Relaxed structures: Im-3m Li(110) on R-3m PtCoO2(01-12)

6 cells of Li(110) on 3 of PtCoO2(01-12), with [1-1-1] along [01-1-1]; the film is strained by +2.4% and −0.7% in the plane and −0.4% along its normal. The learned potential PET-MAD placed the film on the substrate, for up to three pairs of terminations. DFT then relaxed up to 6 Å on each side of the interface, with the rest of the substrate held and the rest of the film rigid, and the same atoms of each slab alone.

The interface (Co15Li30O30Pt15), relaxed in r2SCAN+rVV10:
90
Lattice="0 6.1582 0 -8.4461 0 0 0 0 34.56" pbc="T T F"
O -7.036 2.413 6.648
O -4.221 2.413 6.648
O -1.406 2.413 6.648
Pt -7.037 0.534 7.204
Pt -4.222 0.534 7.204
Pt -1.406 0.534 7.204
Co -8.443 3.49 7.16
Co -5.628 3.49 7.16
Co -2.812 3.49 7.16
O -7.036 4.723 7.615
O -4.221 4.723 7.615
O -1.405 4.723 7.615
O -5.63 3.092 8.964
O -2.815 3.092 8.964
O 0.001 3.092 8.964
Pt -5.632 1.155 9.508
Pt -2.816 1.155 9.508
Pt -0.001 1.155 9.508
Co -7.038 4.237 9.464
Co -4.223 4.237 9.464
Co -1.407 4.237 9.464
O -5.63 5.376 10.002
O -2.815 5.376 10.002
O 0 5.376 10.002
O -7.037 3.728 11.291
O -4.222 3.728 11.291
O -1.407 3.728 11.291
Pt -7.038 1.792 11.813
Pt -4.223 1.792 11.813
Pt -1.408 1.792 11.813
Co -5.631 4.871 11.813
Co -2.815 4.871 11.813
Co 0 4.871 11.813
O -7.038 6.019 12.338
O -4.223 6.02 12.338
O -1.408 6.019 12.339
O -5.631 4.373 13.636
O -2.815 4.373 13.637
O 0 4.372 13.636
Pt -5.631 2.428 14.116
Pt -2.815 2.428 14.118
Pt -0.002 2.427 14.116
Co -7.039 5.529 14.174
Co -4.223 5.53 14.174
Co -1.408 5.529 14.174
O -5.631 0.518 14.651
O -2.815 0.518 14.652
O -0.001 0.518 14.652
O -7.04 5.021 16.02
O -4.223 5.026 16.024
O -1.407 5.025 16.024
Pt -7.04 3.033 16.452
Pt -4.225 3.038 16.454
Pt -1.406 3.039 16.462
Co -8.445 0.012 16.59
Co -5.636 0.012 16.589
Co -2.813 0.017 16.588
O -7.04 1.138 17.161
O -4.225 1.139 17.167
O -1.406 1.139 17.169
Li -4.221 4.867 18.143
Li -7.048 4.786 18.183
Li -1.403 4.843 18.179
Li -8.444 1.715 18.338
Li -5.635 1.729 18.324
Li -2.813 1.758 18.321
Li -1.424 0.295 20.878
Li -7.012 2.943 20.906
Li -1.448 3.414 20.852
Li -4.239 4.517 20.91
Li -6.998 5.999 20.859
Li -4.22 1.42 21.033
Li -5.635 0.521 23.356
Li -0.004 1.547 23.356
Li -2.819 2.573 23.356
Li -5.635 3.6 23.356
Li -0.004 4.626 23.356
Li -2.819 5.652 23.356
Li -1.404 0.513 25.766
Li -4.22 1.54 25.766
Li -7.035 2.566 25.766
Li -1.404 3.592 25.766
Li -4.22 4.619 25.766
Li -7.035 5.645 25.766
Li -5.633 0.518 28.122
Li -0.003 1.544 28.122
Li -2.818 2.571 28.122
Li -5.633 3.597 28.122
Li -0.003 4.623 28.122
Li -2.818 5.65 28.122

The strained slab of Im-3m Li(110) alone (Li30), relaxed in r2SCAN+rVV10:
30
Lattice="0 6.1582 0 -8.4461 0 0 0 0 23.04" pbc="T T F"
Li -5.64 0.534 6.757
Li -0.009 1.56 6.757
Li -2.825 2.586 6.757
Li -5.64 3.613 6.757
Li -0.009 4.639 6.757
Li -2.825 5.665 6.757
Li -1.413 0.531 9.112
Li -4.228 1.557 9.112
Li -7.043 2.583 9.112
Li -1.413 3.61 9.112
Li -4.228 4.636 9.112
Li -7.043 5.663 9.112
Li -5.641 0.535 11.517
Li -0.01 1.561 11.517
Li -2.825 2.588 11.517
Li -5.641 3.614 11.517
Li -0.01 4.641 11.517
Li -2.825 5.667 11.517
Li -1.41 0.528 13.926
Li -4.226 1.554 13.926
Li -7.041 2.58 13.926
Li -1.41 3.607 13.926
Li -4.226 4.633 13.926
Li -7.041 5.66 13.926
Li -5.639 0.532 16.283
Li -0.009 1.559 16.283
Li -2.824 2.585 16.283
Li -5.639 3.611 16.283
Li -0.009 4.638 16.283
Li -2.824 5.664 16.283
